Relaxed structures: Cmcm TiSi2(010) on P4/mmm FeNi(001)

1 cell of TiSi2(010) on 2 of FeNi(001), with [001] along [110]; the film is strained by +0.3% and −0.9% in the plane and +0.2% along its normal. The learned potential PET-MAD placed the film on the substrate, for up to three pairs of terminations. DFT then relaxed up to 6 Å on each side of the interface, with the rest of the substrate held and the rest of the film rigid, and the same atoms of each slab alone.

The interface (8 Fe, 8 Ni, 8 Si and 4 Ti atoms), relaxed in r2SCAN+rVV10:
28
Lattice="2.4979 2.4979 0 -2.4979 2.4979 0 0 0 40.32" pbc="T T F"
Ni 0 0 7.16
Ni 0 2.498 7.16
Fe -1.249 1.249 8.928
Fe 1.249 1.249 8.928
Ni 0 0 10.696
Ni 0 2.498 10.696
Fe -1.249 1.249 12.464
Fe 1.249 1.249 12.464
Ni 0 0 14.232
Ni 0 2.498 14.232
Fe -1.249 1.249 16.007
Fe 1.249 1.249 16.006
Ni 0 0 17.766
Ni 0 2.498 17.781
Fe -1.249 1.25 19.533
Fe 1.249 1.25 19.532
Si 0.001 0.002 21.178
Ti 0.001 2.501 21.895
Si -1.248 1.253 23.851
Si 1.251 1.253 23.852
Ti 0.001 0.004 25.858
Si 0.001 2.502 26.439
Si -1.246 1.252 28.028
Ti -1.245 3.748 28.597
Si 0.004 0.005 30.598
Si 0.004 2.502 30.612
Ti -1.25 1.249 32.568
Si -1.249 3.747 33.169

The strained slab of Cmcm TiSi2(010) alone (8 Si and 4 Ti atoms), relaxed in r2SCAN+rVV10:
12
Lattice="2.4979 2.4979 0 -2.4979 2.4979 0 0 0 25.6" pbc="T T F"
Si 0 0.004 6.96
Ti 0 2.502 7.447
Si -1.249 1.253 9.417
Si 1.249 1.253 9.41
Ti 0 0.004 11.411
Si 0 2.502 12.01
Si -1.247 1.252 13.599
Ti -1.247 3.749 14.168
Si 0.003 0.005 16.169
Si 0.003 2.502 16.183
Ti 1.247 3.748 18.14
Si 1.248 1.249 18.74

The interface (8 Fe, 8 Ni, 8 Si and 4 Ti atoms), relaxed in r2SCAN+rVV10:
28
Lattice="2.4979 2.4979 0 -2.4979 2.4979 0 0 0 40.32" pbc="T T F"
Ni 0 0 7.45
Ni 0 2.498 7.45
Fe -1.249 1.249 9.218
Fe 1.249 1.249 9.218
Ni 0 0 10.986
Ni 0 2.498 10.986
Fe -1.249 1.249 12.754
Fe 1.249 1.249 12.754
Ni 0 0 14.521
Ni 0 2.498 14.521
Fe -1.249 1.249 16.291
Fe 1.249 1.249 16.28
Ni 0 0.001 18.062
Ni 0 2.499 18.061
Fe 1.249 1.251 19.74
Fe -1.249 1.251 19.893
Si 0 0.003 21.592
Si 0 2.501 21.594
Ti 1.249 1.253 23.595
Si -1.249 1.253 24.211
Si 0 2.502 25.801
Ti 0 0.004 26.361
Si -1.25 1.252 28.347
Si 1.249 1.254 28.345
Ti -0.002 2.5 30.302
Si -0.001 0.004 30.988
Si 1.249 1.254 32.73
Ti -1.249 1.254 32.896

The strained slab of Cmcm TiSi2(010) alone (8 Si and 4 Ti atoms), relaxed in r2SCAN+rVV10:
12
Lattice="2.4979 2.4979 0 -2.4979 2.4979 0 0 0 25.6" pbc="T T F"
Si 0.001 0.007 7.075
Si 0 2.505 7.055
Ti 1.249 1.256 9.179
Si -1.249 1.256 9.634
Si 0 2.505 11.285
Ti 0 0.007 11.911
Si -1.251 1.255 13.897
Si 1.249 1.257 13.895
Ti -0.002 2.503 15.851
Si -0.001 0.007 16.537
Si 1.249 1.257 18.279
Ti -1.249 1.257 18.445

The interface (8 Fe, 8 Ni, 8 Si and 4 Ti atoms), relaxed in r2SCAN+rVV10:
28
Lattice="2.4979 2.4979 0 -2.4979 2.4979 0 0 0 40.32" pbc="T T F"
Ni 0 0 7.325
Ni 0 2.498 7.325
Fe -1.249 1.249 9.093
Fe 1.249 1.249 9.093
Ni 0 0 10.861
Ni 0 2.498 10.861
Fe -1.249 1.249 12.628
Fe 1.249 1.249 12.628
Ni 0 0 14.396
Ni 0 2.498 14.396
Fe -1.248 1.249 16.167
Fe 1.25 1.25 16.166
Ni -2.496 2.499 17.932
Ni 0.002 2.499 17.945
Fe -1.246 1.251 19.701
Fe -1.246 3.749 19.685
Si -2.491 2.503 21.601
Ti 0.007 2.504 21.712
Si -1.236 3.759 23.578
Ti -1.236 1.261 24.285
Si -2.483 2.511 26.259
Si 0.014 2.511 26.258
Ti -1.234 3.76 28.253
Si -1.233 1.262 28.871
Si 0.014 2.508 30.497
Ti -2.483 2.507 30.982
Si -1.236 1.26 33.014
Si -1.232 3.755 33

The strained slab of Cmcm TiSi2(010) alone (8 Si and 4 Ti atoms), relaxed in r2SCAN+rVV10:
12
Lattice="2.4979 2.4979 0 -2.4979 2.4979 0 0 0 25.6" pbc="T T F"
Ti 0.021 2.515 7.092
Si -2.477 2.515 7.242
Si -1.229 3.764 9.002
Ti -1.229 1.266 9.719
Si -2.48 2.514 11.697
Si 0.019 2.515 11.691
Ti -1.232 3.763 13.683
Si -1.231 1.265 14.301
Si 0.017 2.51 15.927
Ti -2.481 2.51 16.412
Si -1.234 1.262 18.444
Si -1.229 3.758 18.43
